Relaxed structures from a DFT study of interstitial O in a stack of monoclinic HfO2(010) between TiN(001) electrodes with 7.5 more O per nm²

They can include metastable forms and reference structures, such as a clean host or a free molecule. Learned potentials proposed many of the starting structures, and made any amorphous part.

A periodic cell (Hf56N60O129Ti60), relaxed in r2SCAN:
305
Lattice="10.59 0 0 3.6134 10.0883 0 0.1705 -0.6816 30.7804" pbc="T T T"
Ti 1.589 4.186 -0.001
Ti 3.92 5.912 0.029
Ti 12.812 8.438 0.018
Ti 3.314 1.683 0.128
N 8.338 7.186 0.129
N 10.131 4.666 0.178
N 5.991 5.358 0.232
N 12.476 6.328 0.239
N 10.745 8.837 0.22
N 9.558 0.367 0.316
N 5.341 1.387 0.324
N 1.24 2.14 0.287
N 7.731 2.99 0.274
N 3.629 3.804 0.265
N 4.285 7.945 0.301
N 6.604 9.691 0.315
Ti 8.354 7.172 2.049
Ti 10.07 4.664 2.142
N 7.426 0.857 2.243
Ti 7.746 2.959 2.201
Ti 6.022 5.466 2.231
Ti 10.691 8.833 2.222
N 0.961 0.002 2.314
Ti 9.504 0.435 2.289
Ti 5.381 1.284 2.274
N 3.305 1.694 2.313
Ti 1.215 2.129 2.3
N 9.779 2.551 2.345
Ti 3.651 3.804 2.326
N 1.551 4.228 2.253
N 8.062 5.072 2.258
N 3.945 5.896 2.267
Ti 12.454 6.326 2.278
N 10.391 6.744 2.325
N 6.333 7.56 2.348
Ti 4.29 7.988 2.312
N 12.783 8.414 2.288
N 8.68 9.245 2.305
Ti 6.626 9.636 2.283
N 5.688 3.375 2.351
Ti 0.943 0.018 4.442
N 9.479 0.439 4.425
Ti 7.442 0.846 4.393
Ti 3.304 1.711 4.411
N 1.241 2.13 4.426
Ti 9.766 2.576 4.437
N 3.621 3.802 4.436
Ti 12.123 4.239 4.401
N 10.094 4.647 4.422
Ti 8.064 5.069 4.439
N 6.012 5.473 4.438
Ti 3.943 5.891 4.431
N 12.454 6.322 4.434
Ti 10.39 6.738 4.411
N 8.367 7.138 4.441
N 4.262 7.995 4.433
Ti 12.768 8.41 4.413
N 10.728 8.834 4.419
N 6.628 9.671 4.439
N 5.373 1.274 4.461
N 7.737 2.958 4.453
Ti 5.716 3.39 4.459
Ti 6.34 7.542 4.464
Ti 8.685 9.213 4.459
N 8.684 9.174 6.43
Ti 9.537 0.408 6.549
O 7.47 0.836 6.455
N 3.272 1.717 6.493
N 9.762 2.551 6.54
N 12.129 4.247 6.519
N 8.067 5.027 6.549
Ti 4.231 7.993 6.531
N 12.788 8.405 6.506
N 0.953 0.021 6.568
Ti 5.253 1.304 6.622
Ti 1.256 2.178 6.586
N 5.677 3.388 6.587
Ti 3.58 3.826 6.554
Ti 6.003 5.477 6.595
N 3.932 5.912 6.599
Ti 12.459 6.313 6.594
N 10.411 6.724 6.622
N 6.324 7.574 6.631
Ti 6.622 9.665 6.595
Ti 7.77 3.034 6.724
Ti 10.734 8.725 6.687
Ti 10.113 4.647 6.785
Ti 8.375 7.131 6.784
N 5.741 0.626 8.357
N 9.513 0.319 8.547
N 1.205 2.208 8.581
N 3.533 3.934 8.599
N 4.253 8.014 8.622
N 10.959 8.732 8.589
N 6.625 9.691 8.598
Ti 0.92 0.024 8.742
N 4.923 1.667 8.66
N 7.661 2.856 8.654
N 5.994 5.518 8.669
N 12.468 6.34 8.711
N 8.344 7.018 8.711
N 10.13 4.648 8.771
Ti 5.634 3.516 8.949
Ti 3.92 5.929 8.903
Ti 6.243 7.631 8.922
Ti 7.611 0.691 9.149
Ti 12.88 8.323 9.246
Ti 3.05 1.984 9.292
Ti 10.424 6.862 9.306
Ti 9.751 2.598 9.523
Ti 12.13 4.263 9.461
Ti 8.039 5.14 9.607
Ti 8.289 9.838 9.778
O 1.059 0.385 10.482
O 6.436 0.381 10.6
O 8.754 1.265 10.66
O 2.723 3.125 10.741
O 5.601 3.331 10.717
O 10.911 3.115 10.834
O 3.944 5.873 10.826
O 11.31 7.823 10.85
O 6.059 7.95 10.812
O 3.65 0.838 10.868
O 9.337 6.169 10.871
O 8.616 3.726 10.97
O 11.954 5.342 11.025
O 13.669 8.403 11.005
O 6.913 5.548 11.086
O 8.551 8.572 11.129
Hf 4.822 9.145 11.932
Hf 10.264 4.721 12.004
Hf 5.167 4.786 12.021
Hf 10.258 9.146 12.092
Hf 12.853 6.847 12.164
Hf 7.578 7.074 12.231
Hf 2.976 1.987 12.421
Hf 8.294 2.11 12.408
O 1.453 0.797 13.055
O 6.814 0.847 13.109
O 4.422 3.286 13.306
O 11.355 5.889 13.336
O 6.094 5.992 13.346
O 9.713 3.292 13.435
O 3.469 5.7 13.449
O 3.679 8.247 13.445
O 11.681 8.349 13.418
O 6.349 8.452 13.396
O 1.803 3.264 13.548
O 7.051 3.363 13.487
O 8.736 5.739 13.472
O 9.019 8.283 13.531
O 9.383 0.834 13.634
O 4.1 0.832 13.716
Hf 11.006 1.948 14.445
Hf 5.702 1.973 14.437
Hf 4.906 7.026 14.569
Hf 10.229 6.967 14.584
Hf 3.051 4.219 14.905
Hf 8.336 4.231 14.923
Hf 7.584 9.281 14.92
Hf 12.879 9.277 14.887
O 0.373 0.238 15.591
O 5.667 0.262 15.619
O 4.698 5.326 15.688
O 9.976 5.311 15.722
O 1.632 2.837 16.017
O 4.281 2.849 15.969
O 9.577 2.836 15.997
O 6.931 2.855 15.987
O 3.474 7.891 16.048
O 6.137 7.921 15.973
O 11.438 7.917 15.977
O 8.776 7.888 16.073
O 8.31 0.265 16.341
O 7.366 5.36 16.286
O 12.662 5.35 16.266
O 3.011 0.266 16.367
Hf 5.717 4.239 17.061
Hf 11.014 4.217 17.074
Hf 4.905 9.293 17.079
Hf 10.203 9.292 17.072
Hf 3.029 1.977 17.491
Hf 8.327 1.97 17.492
Hf 7.5 7.021 17.517
Hf 12.791 7.012 17.509
O 1.316 0.916 18.184
O 6.617 0.913 18.189
O 5.798 5.945 18.216
O 11.1 5.94 18.215
O 9.751 3.35 18.531
O 4.458 3.353 18.518
O 1.812 3.366 18.618
O 7.107 3.368 18.608
O 3.638 8.401 18.558
O 6.285 8.407 18.605
O 8.936 8.41 18.566
O 11.585 8.401 18.607
O 3.153 5.935 18.932
O 8.446 5.94 18.935
O 3.957 0.913 18.969
O 9.256 0.902 18.961
Hf 5.678 1.972 19.65
Hf 10.969 1.966 19.654
Hf 4.853 7.014 19.653
Hf 10.152 7.015 19.652
Hf 3.087 4.229 20.084
Hf 8.376 4.231 20.084
Hf 7.56 9.278 20.084
Hf 12.849 9.274 20.089
O 10.956 0.245 20.77
O 5.657 0.255 20.776
O 4.787 5.31 20.802
O 10.083 5.304 20.794
O 1.656 2.835 21.125
O 6.944 2.848 21.127
O 6.127 7.88 21.117
O 11.421 7.878 21.121
O 4.302 2.845 21.175
O 9.593 2.835 21.167
O 3.482 7.893 21.218
O 8.778 7.894 21.202
O 8.293 0.246 21.541
O 7.429 5.309 21.518
O 12.731 5.301 21.514
O 3.009 0.239 21.551
Hf 5.741 4.24 22.232
Hf 11.031 4.222 22.215
Hf 4.911 9.268 22.247
Hf 10.201 9.272 22.248
Hf 3.044 1.949 22.66
Hf 8.325 1.952 22.664
Hf 7.515 7.027 22.67
Hf 12.813 7.004 22.673
O 1.325 0.887 23.377
O 6.611 0.885 23.404
O 11.163 5.883 23.441
O 5.864 5.904 23.474
O 1.811 3.33 23.744
O 4.474 3.351 23.682
O 9.757 3.355 23.661
O 6.308 8.408 23.727
O 8.949 8.404 23.736
O 11.597 8.387 23.735
O 7.094 3.329 23.757
O 3.658 8.408 23.771
O 3.246 5.931 24.048
O 8.548 5.92 24.011
O 3.963 0.918 24.144
O 9.254 0.891 24.106
Hf 10.95 1.969 24.81
Hf 4.892 7.05 24.849
Hf 10.183 7.003 24.804
Hf 5.66 1.972 24.858
Hf 3.038 4.227 25.153
Hf 8.306 4.263 25.163
Hf 7.496 9.3 25.309
Hf 12.824 9.267 25.29
O 5.498 0.332 26.132
O 10.765 0.363 26.05
O 9.531 2.958 26.203
O 11.46 7.889 26.224
O 6.092 8.029 26.215
O 1.615 2.807 26.306
O 6.893 2.881 26.319
O 4.291 3.025 26.271
O 9.803 5.494 26.259
O 4.481 5.561 26.294
O 8.792 7.933 26.291
O 12.449 5.265 26.375
O 7.18 5.357 26.403
O 3.509 7.98 26.439
O 8.086 0.293 26.622
O 2.82 0.395 26.645
Hf 10.223 9.121 27.301
Hf 4.914 9.336 27.365
Hf 10.977 4.148 27.506
Hf 8.323 2.05 27.645
Hf 5.702 4.414 27.591
Hf 2.83 6.433 27.705
Hf 8.297 6.494 27.742
Hf 3.171 2.104 27.769
O 10.027 2.613 28.586
O 11.678 5.683 28.633
O 4.957 2.776 28.682
O 6.599 5.922 28.726
O 9.967 7.471 28.728
O 9.257 5.028 28.843
O 1.936 3.279 28.881
O 7.275 3.379 28.9
O 4.06 5.309 28.873
O 7.701 8.136 28.895
O 0.584 0.343 28.969
O 13.04 7.894 29.025
O 5.25 8.22 29.024
O 6.358 -0.19 29.106
O 3.343 0.73 29.16
O 8.577 0.73 29.159
Ti 10.592 6.145 30.1
Ti 10.112 1.549 30.166
Ti 6.402 7.163 30.197
Ti 8.917 8.601 30.229
Ti 5.812 2.758 30.411
Ti 8.246 4.296 30.404
Ti 4.751 9.391 30.513
Ti 7.572 0.217 30.643

A periodic cell (Hf56N60O129Ti60), relaxed in r2SCAN:
305
Lattice="10.59 0 0 3.6134 10.0883 0 0.1705 -0.6816 30.7804" pbc="T T T"
Ti 1.595 4.187 0.003
Ti 3.91 5.914 0.045
Ti 12.812 8.439 0.029
Ti 3.308 1.681 0.141
N 8.338 7.218 0.149
N 10.129 4.654 0.188
N 5.994 5.35 0.243
N 12.471 6.333 0.248
N 10.736 8.841 0.242
N 9.547 0.378 0.331
N 5.34 1.384 0.339
N 1.239 2.144 0.298
N 7.734 2.984 0.29
N 3.625 3.808 0.274
N 4.276 7.952 0.312
N 6.607 9.695 0.329
Ti 10.064 4.664 2.136
Ti 8.349 7.167 2.07
Ti 6.02 5.478 2.231
Ti 10.692 8.841 2.225
N 0.953 0.01 2.32
Ti 9.505 0.434 2.309
N 7.418 0.853 2.282
Ti 5.379 1.29 2.28
N 3.306 1.699 2.329
Ti 1.204 2.137 2.31
Ti 7.738 2.966 2.253
Ti 3.659 3.801 2.344
N 1.547 4.232 2.266
N 8.061 5.084 2.259
N 3.943 5.9 2.273
Ti 12.445 6.335 2.299
N 10.387 6.75 2.346
Ti 4.292 7.988 2.318
N 12.775 8.418 2.305
Ti 6.61 9.645 2.317
N 9.78 2.555 2.353
N 5.683 3.377 2.366
N 6.329 7.561 2.357
N 8.682 9.261 2.375
Ti 0.937 0.022 4.447
N 9.461 0.448 4.438
Ti 7.421 0.864 4.43
Ti 3.315 1.719 4.428
N 1.241 2.132 4.434
Ti 9.766 2.588 4.443
N 3.614 3.81 4.443
Ti 12.121 4.249 4.409
N 10.091 4.652 4.429
Ti 8.058 5.062 4.437
N 6.009 5.47 4.448
Ti 3.939 5.892 4.431
N 12.452 6.325 4.449
Ti 10.384 6.74 4.437
N 4.253 7.996 4.441
Ti 12.752 8.409 4.436
N 10.726 8.835 4.45
N 6.621 9.678 4.448
N 5.369 1.282 4.478
N 7.737 2.957 4.467
Ti 5.702 3.382 4.478
N 8.364 7.152 4.469
Ti 6.349 7.546 4.48
Ti 8.687 9.223 4.466
Ti 9.559 0.408 6.54
N 3.282 1.72 6.534
N 9.776 2.555 6.547
N 12.134 4.25 6.53
N 12.786 8.409 6.514
N 8.601 9.215 6.505
Ti 6.5 9.69 6.546
N 0.926 0.037 6.575
O 7.448 0.856 6.562
Ti 1.234 2.204 6.592
N 5.669 3.367 6.61
Ti 3.589 3.837 6.556
N 8.073 5.024 6.574
Ti 5.987 5.481 6.628
N 3.934 5.908 6.602
Ti 12.465 6.311 6.601
N 10.414 6.725 6.645
N 6.315 7.562 6.625
Ti 4.226 7.976 6.551
Ti 7.776 3.047 6.652
Ti 5.227 1.295 6.752
Ti 10.126 4.632 6.815
Ti 8.357 7.005 6.79
Ti 10.726 8.74 6.776
N 9.15 9.617 7.693
N 9.54 0.366 8.554
N 1.231 2.203 8.59
N 7.706 2.86 8.648
N 3.542 3.943 8.596
N 4.278 7.998 8.614
N 6.574 9.683 8.582
N 5.002 1.628 8.686
N 5.993 5.494 8.663
N 12.509 6.314 8.735
N 8.337 6.98 8.714
N 11.136 8.649 8.652
Ti 0.944 0.089 8.766
N 10.159 4.625 8.786
Ti 5.698 3.392 8.933
Ti 3.959 5.875 8.921
Ti 6.243 7.666 8.914
Ti 7.687 0.779 9.067
Ti 3.144 2.02 9.24
Ti 10.5 6.841 9.341
Ti 12.946 8.295 9.25
Ti 9.786 2.634 9.512
Ti 12.164 4.241 9.483
Ti 8.029 5.154 9.605
Ti 8.3 9.848 9.637
O 6.459 0.259 10.355
O 1.028 0.375 10.513
O 8.699 1.255 10.633
O 2.763 3.137 10.723
O 5.665 3.306 10.717
O 3.676 0.855 10.794
O 3.965 5.846 10.82
O 6.044 7.936 10.812
O 10.934 3.095 10.858
O 9.334 6.17 10.876
O 11.294 7.781 10.911
O 8.64 3.723 10.968
O 11.959 5.338 11.036
O 13.67 8.382 11.023
O 6.923 5.543 11.076
O 8.513 8.618 11.08
Hf 4.81 9.122 11.94
Hf 10.268 4.723 12.008
Hf 5.184 4.759 12.008
Hf 10.23 9.162 12.02
Hf 12.835 6.854 12.195
Hf 7.577 7.094 12.201
Hf 2.965 1.96 12.38
Hf 8.296 2.133 12.383
O 6.755 0.89 12.958
O 1.444 0.783 13.05
O 4.415 3.271 13.282
O 6.088 5.996 13.321
O 9.718 3.301 13.438
O 11.356 5.885 13.356
O 6.338 8.449 13.392
O 11.643 8.374 13.415
O 1.808 3.245 13.529
O 7.054 3.365 13.481
O 3.463 5.691 13.451
O 8.731 5.747 13.467
O 3.659 8.236 13.456
O 9.005 8.288 13.484
O 9.347 0.845 13.638
O 4.088 0.828 13.696
Hf 11.003 1.943 14.435
Hf 5.696 1.97 14.406
Hf 4.902 7.009 14.564
Hf 10.21 6.986 14.565
Hf 3.045 4.205 14.889
Hf 8.34 4.236 14.919
Hf 7.577 9.281 14.9
Hf 12.867 9.274 14.882
O 0.369 0.232 15.579
O 5.694 0.249 15.563
O 4.7 5.31 15.675
O 9.974 5.323 15.717
O 1.626 2.832 16.005
O 4.281 2.834 15.951
O 9.575 2.84 15.996
O 6.928 2.85 15.971
O 3.469 7.886 16.048
O 6.131 7.915 15.965
O 11.432 7.913 15.972
O 8.768 7.893 16.055
O 8.313 0.261 16.347
O 12.669 5.338 16.268
O 7.364 5.357 16.284
O 3.019 0.258 16.362
Hf 5.715 4.23 17.052
Hf 11.009 4.22 17.064
Hf 4.898 9.288 17.071
Hf 10.199 9.293 17.06
Hf 3.023 1.975 17.481
Hf 8.321 1.972 17.485
Hf 7.493 7.021 17.509
Hf 12.785 7.009 17.502
O 1.306 0.915 18.171
O 6.597 0.919 18.168
O 5.789 5.944 18.206
O 11.093 5.94 18.21
O 4.45 3.351 18.507
O 9.745 3.352 18.528
O 1.806 3.363 18.613
O 7.101 3.367 18.605
O 3.632 8.402 18.555
O 6.279 8.405 18.601
O 8.929 8.41 18.554
O 11.576 8.403 18.601
O 3.143 5.937 18.934
O 8.436 5.943 18.935
O 3.945 0.916 18.97
O 9.243 0.906 18.963
Hf 5.67 1.971 19.645
Hf 10.964 1.966 19.648
Hf 4.848 7.013 19.648
Hf 10.145 7.017 19.647
Hf 3.079 4.228 20.081
Hf 8.37 4.232 20.082
Hf 7.553 9.278 20.08
Hf 12.843 9.274 20.086
O 10.954 0.243 20.763
O 5.657 0.252 20.766
O 4.784 5.307 20.796
O 10.079 5.304 20.79
O 1.649 2.835 21.123
O 6.937 2.848 21.124
O 6.12 7.88 21.115
O 11.415 7.878 21.119
O 4.296 2.844 21.173
O 9.587 2.836 21.167
O 3.476 7.893 21.219
O 8.771 7.894 21.201
O 8.29 0.244 21.545
O 7.426 5.307 21.522
O 12.728 5.299 21.517
O 3.007 0.237 21.554
Hf 5.734 4.241 22.232
Hf 11.024 4.222 22.214
Hf 4.904 9.268 22.246
Hf 10.194 9.273 22.247
Hf 3.037 1.95 22.661
Hf 8.318 1.953 22.665
Hf 7.508 7.028 22.671
Hf 12.806 7.005 22.674
O 1.314 0.89 23.374
O 6.599 0.889 23.401
O 11.151 5.885 23.44
O 5.853 5.907 23.473
O 1.803 3.331 23.747
O 4.466 3.353 23.683
O 9.749 3.357 23.663
O 6.3 8.409 23.73
O 8.942 8.405 23.737
O 11.589 8.389 23.737
O 7.087 3.331 23.76
O 3.651 8.41 23.774
O 8.535 5.923 24.021
O 9.242 0.895 24.112
O 3.234 5.934 24.055
O 3.951 0.922 24.151
Hf 10.943 1.971 24.812
Hf 10.174 7.005 24.808
Hf 5.652 1.975 24.862
Hf 4.883 7.052 24.853
Hf 3.03 4.227 25.159
Hf 8.297 4.263 25.17
Hf 7.486 9.301 25.314
Hf 12.816 9.269 25.293
O 5.492 0.334 26.135
O 10.76 0.364 26.051
O 9.525 2.96 26.208
O 11.449 7.893 26.226
O 6.08 8.034 26.219
O 1.608 2.81 26.311
O 6.888 2.882 26.324
O 4.285 3.025 26.276
O 9.796 5.495 26.268
O 4.476 5.563 26.3
O 8.783 7.934 26.296
O 12.445 5.267 26.384
O 7.176 5.358 26.416
O 3.498 7.983 26.449
O 8.082 0.294 26.632
O 2.814 0.396 26.657
Hf 10.215 9.124 27.305
Hf 4.903 9.342 27.375
Hf 10.971 4.15 27.512
Hf 5.694 4.424 27.605
Hf 8.32 2.053 27.651
Hf 2.824 6.435 27.715
Hf 3.167 2.105 27.776
Hf 8.291 6.495 27.753
O 10.022 2.623 28.594
O 11.669 5.684 28.641
O 4.951 2.783 28.689
O 6.595 5.93 28.741
O 9.964 7.477 28.737
O 1.934 3.282 28.889
O 7.27 3.377 28.91
O 9.247 5.036 28.866
O 4.056 5.314 28.882
O 7.698 8.148 28.895
O 0.579 0.352 28.98
O 13.03 7.896 29.037
O 5.247 8.231 29.036
O 6.365 -0.181 29.113
O 3.349 0.736 29.172
O 8.582 0.739 29.168
Ti 10.581 6.152 30.107
Ti 10.098 1.574 30.189
Ti 6.395 7.182 30.211
Ti 8.907 8.612 30.226
Ti 5.803 2.755 30.42
Ti 8.228 4.281 30.423
Ti 4.74 9.41 30.524
Ti 7.579 0.234 30.65

A periodic cell (Hf56N60O128Ti60), relaxed in r2SCAN:
304
Lattice="10.59 0 0 3.6134 10.0883 0 0.1705 -0.6816 30.7804" pbc="T T T"
Ti 1.565 4.22 0.013
Ti 3.885 5.956 0.031
Ti 12.754 8.472 0.02
Ti 3.289 1.705 0.147
N 8.289 7.221 0.135
N 10.094 4.799 0.198
N 5.95 5.463 0.224
N 12.433 6.363 0.244
N 10.708 8.879 0.237
N 9.578 0.36 0.321
N 5.303 1.412 0.338
N 1.218 2.152 0.303
N 7.574 3.071 0.317
N 3.589 3.837 0.281
N 4.257 7.965 0.321
N 6.578 9.69 0.33
Ti 10.021 4.7 2.125
Ti 8.324 7.21 2.075
N 7.391 0.895 2.246
Ti 7.696 2.994 2.224
Ti 10.661 8.883 2.234
N 0.925 0.031 2.339
Ti 9.46 0.488 2.271
Ti 5.331 1.315 2.317
N 3.263 1.73 2.325
Ti 1.181 2.157 2.305
Ti 3.609 3.841 2.339
N 12.096 4.263 2.253
N 8.017 5.127 2.265
Ti 5.981 5.527 2.26
N 3.897 5.933 2.281
Ti 12.402 6.356 2.284
N 10.351 6.781 2.337
Ti 4.236 8.029 2.342
N 12.74 8.449 2.304
N 8.637 9.287 2.346
Ti 6.592 9.665 2.309
N 9.732 2.587 2.383
N 5.636 3.426 2.377
N 6.292 7.595 2.357
N 9.431 0.475 4.445
Ti 7.382 0.893 4.417
Ti 3.284 1.736 4.428
N 1.197 2.162 4.443
N 3.575 3.838 4.438
Ti 12.075 4.264 4.404
N 10.055 4.672 4.432
Ti 8.018 5.087 4.439
N 5.97 5.514 4.441
Ti 3.901 5.932 4.433
N 12.413 6.361 4.438
Ti 10.345 6.79 4.434
N 8.324 7.193 4.44
Ti 12.722 8.458 4.432
N 10.684 8.87 4.44
Ti 0.879 0.059 4.457
N 5.336 1.31 4.466
Ti 9.72 2.59 4.459
N 7.696 3.007 4.469
Ti 5.663 3.43 4.466
Ti 6.314 7.595 4.472
N 4.223 8.034 4.452
Ti 8.667 9.262 4.479
N 6.582 9.713 4.454
Ti 3.547 3.865 6.543
N 12.099 4.277 6.543
N 8.033 5.093 6.548
N 10.364 6.721 6.52
Ti 4.177 8.033 6.548
N 12.749 8.433 6.505
N 8.607 9.291 6.485
N 0.902 0.055 6.589
Ti 9.512 0.428 6.639
Ti 5.186 1.374 6.642
N 3.256 1.761 6.556
Ti 1.201 2.214 6.601
N 9.713 2.567 6.578
N 5.638 3.426 6.602
Ti 5.963 5.534 6.594
N 3.896 5.944 6.599
Ti 12.422 6.342 6.615
N 6.292 7.609 6.645
Ti 6.605 9.679 6.589
Ti 7.74 3.137 6.679
Ti 10.663 8.778 6.664
Ti 10.095 4.689 6.753
Ti 8.337 7.137 6.826
N 10.236 9.468 8.524
N 9.371 0.25 8.557
N 5.185 1.501 8.599
N 1.219 2.206 8.603
N 3.553 3.912 8.585
N 4.232 8.031 8.631
N 10.958 8.334 8.578
N 6.594 9.735 8.626
N 7.666 3.027 8.67
N 5.962 5.532 8.667
N 12.516 6.313 8.684
N 8.274 7.038 8.722
Ti 0.933 0.097 8.786
N 10.117 4.659 8.783
Ti 5.589 3.469 8.88
Ti 3.912 5.909 8.9
Ti 6.232 7.652 8.932
Ti 7.417 1.054 9.243
Ti 3.192 1.916 9.215
Ti 12.91 8.373 9.27
Ti 1.615 4.135 9.44
Ti 9.763 2.709 9.526
Ti 10.549 6.609 9.487
Ti 7.948 5.117 9.587
Ti 8.415 9.784 9.586
O 1.023 0.386 10.525
O 8.749 1.341 10.627
O 6.39 0.546 10.705
O 2.744 3.112 10.707
O 5.547 3.345 10.659
O 3.749 0.872 10.765
O 3.887 5.862 10.821
O 6.049 7.941 10.826
O 10.928 3.126 10.852
O 11.822 5.44 10.906
O 9.287 6.178 10.939
O 11.319 7.892 10.905
O 8.617 3.752 10.989
O 13.677 8.411 11.03
O 6.878 5.542 11.07
O 8.553 8.625 11.081
Hf 10.24 4.718 12.024
Hf 5.141 4.782 11.999
Hf 4.825 9.128 11.956
Hf 10.235 9.179 12.088
Hf 12.845 6.861 12.168
Hf 7.589 7.081 12.194
Hf 3.04 1.942 12.359
Hf 8.327 2.082 12.429
O 1.529 0.77 13.058
O 6.897 0.815 13.196
O 4.455 3.26 13.284
O 11.377 5.865 13.328
O 6.1 5.982 13.315
O 9.742 3.268 13.446
O 3.477 5.676 13.43
O 3.681 8.213 13.449
O 11.672 8.338 13.441
O 6.358 8.435 13.402
O 1.853 3.228 13.517
O 7.085 3.339 13.491
O 8.743 5.725 13.484
O 9.02 8.26 13.506
O 9.461 0.795 13.591
O 4.168 0.792 13.667
Hf 11.059 1.925 14.424
Hf 5.728 1.96 14.439
Hf 4.93 7.001 14.563
Hf 10.243 6.961 14.572
Hf 3.07 4.192 14.883
Hf 8.361 4.216 14.928
Hf 7.602 9.268 14.91
Hf 12.893 9.263 14.884
O 0.393 0.223 15.585
O 5.669 0.254 15.634
O 4.725 5.301 15.67
O 10.005 5.3 15.716
O 1.656 2.822 16.003
O 4.301 2.83 15.958
O 6.953 2.841 15.993
O 9.603 2.82 15.998
O 3.489 7.878 16.044
O 6.154 7.901 15.972
O 11.451 7.897 15.986
O 8.793 7.873 16.058
O 3.021 0.255 16.346
O 8.326 0.256 16.33
O 7.389 5.344 16.288
O 12.691 5.328 16.259
Hf 5.736 4.225 17.057
Hf 11.038 4.2 17.064
Hf 4.922 9.277 17.07
Hf 10.222 9.278 17.068
Hf 3.051 1.96 17.482
Hf 8.351 1.957 17.489
Hf 7.521 7.007 17.512
Hf 12.81 6.993 17.501
O 1.34 0.9 18.179
O 6.646 0.896 18.192
O 5.817 5.932 18.21
O 11.122 5.92 18.212
O 4.48 3.337 18.512
O 9.775 3.336 18.531
O 1.836 3.348 18.613
O 7.13 3.354 18.608
O 3.659 8.385 18.555
O 6.307 8.394 18.601
O 8.957 8.393 18.558
O 11.606 8.383 18.608
O 3.173 5.921 18.931
O 8.467 5.926 18.935
O 3.983 0.896 18.959
O 9.281 0.886 18.957
Hf 5.702 1.956 19.644
Hf 10.994 1.95 19.648
Hf 4.875 7.001 19.648
Hf 10.175 6.999 19.648
Hf 3.108 4.216 20.079
Hf 8.4 4.215 20.081
Hf 7.582 9.264 20.079
Hf 12.874 9.258 20.084
O 0.392 0.228 20.764
O 5.682 0.239 20.771
O 4.811 5.294 20.796
O 10.106 5.289 20.794
O 1.678 2.822 21.124
O 6.969 2.829 21.126
O 6.15 7.865 21.113
O 11.444 7.862 21.124
O 4.324 2.829 21.171
O 9.617 2.819 21.168
O 3.505 7.878 21.217
O 8.8 7.879 21.198
O 3.032 0.226 21.548
O 8.324 0.228 21.546
O 7.453 5.291 21.517
O 12.755 5.285 21.516
Hf 5.762 4.221 22.225
Hf 11.053 4.207 22.215
Hf 4.934 9.255 22.244
Hf 10.225 9.26 22.244
Hf 3.062 1.938 22.655
Hf 8.35 1.937 22.665
Hf 7.539 7.011 22.662
Hf 12.833 6.994 22.672
O 1.34 0.876 23.372
O 6.631 0.876 23.394
O 11.185 5.869 23.442
O 5.886 5.887 23.466
O 4.49 3.341 23.678
O 9.778 3.339 23.663
O 6.332 8.393 23.721
O 8.975 8.391 23.732
O 11.621 8.376 23.746
O 1.828 3.313 23.752
O 7.114 3.314 23.757
O 3.681 8.391 23.771
O 3.265 5.916 24.046
O 8.573 5.911 24.01
O 3.986 0.904 24.137
O 9.267 0.88 24.128
Hf 10.971 1.951 24.818
Hf 4.914 7.023 24.837
Hf 10.211 6.994 24.807
Hf 5.678 1.96 24.85
Hf 3.055 4.215 25.157
Hf 8.327 4.252 25.158
Hf 7.541 9.285 25.291
Hf 12.856 9.256 25.304
O 10.827 0.326 26.042
O 5.555 0.309 26.106
O 9.536 2.942 26.211
O 11.498 7.869 26.238
O 6.143 7.988 26.202
O 1.622 2.789 26.321
O 6.895 2.868 26.321
O 4.299 3 26.268
O 4.494 5.541 26.283
O 9.819 5.483 26.255
O 8.827 7.925 26.289
O 12.461 5.245 26.385
O 7.193 5.337 26.394
O 3.547 7.96 26.44
O 2.877 0.368 26.649
O 8.141 0.275 26.671
Hf 10.254 9.105 27.319
Hf 4.988 9.275 27.341
Hf 10.979 4.149 27.509
Hf 5.701 4.401 27.58
Hf 8.306 2.06 27.659
Hf 2.809 6.446 27.712
Hf 8.294 6.495 27.731
Hf 3.165 2.102 27.777
O 10.023 2.611 28.595
O 11.66 5.688 28.636
O 4.926 2.795 28.698
O 6.591 5.912 28.702
O 9.947 7.475 28.732
O 9.237 5.029 28.842
O 0.609 0.291 28.929
O 1.921 3.278 28.896
O 7.252 3.392 28.902
O 4.038 5.334 28.88
O 7.668 8.123 28.887
O 12.997 7.914 29.024
O 5.242 8.17 29.03
O 6.311 -0.172 29.102
O 3.298 0.735 29.178
O 8.521 0.778 29.217
Ti 10.225 1.392 30.024
Ti 10.572 6.115 30.125
Ti 6.417 7.064 30.232
Ti 8.878 8.595 30.205
Ti 5.764 2.812 30.445
Ti 8.197 4.323 30.413
Ti 4.803 9.275 30.539
Ti 7.47 0.281 30.679
